Relaxed crystal structures

MgTe (Cmc21), relaxed in r2SCAN+rVV10:
{"group": "Cmc2_1", "cell": {"a": 4.2, "b": 16.975, "c": 6.881}, "sites": [["Mg", "4a", 0, 0.036, 0], ["Mg", "4a", 0, 0.311, 0.0388], ["Te", "4a", 0, 0.1793, 0.7982], ["Te", "4a", 0, 0.4426, 0.7958]]}

MgTe (I41md), relaxed in r2SCAN+rVV10:
{"group": "I4_1md", "cell": {"a": 4.64, "c": 16.161}, "sites": [["Mg", "4a", 0, 0, 0], ["Te", "4a", 0, 0, 0.1665]]}
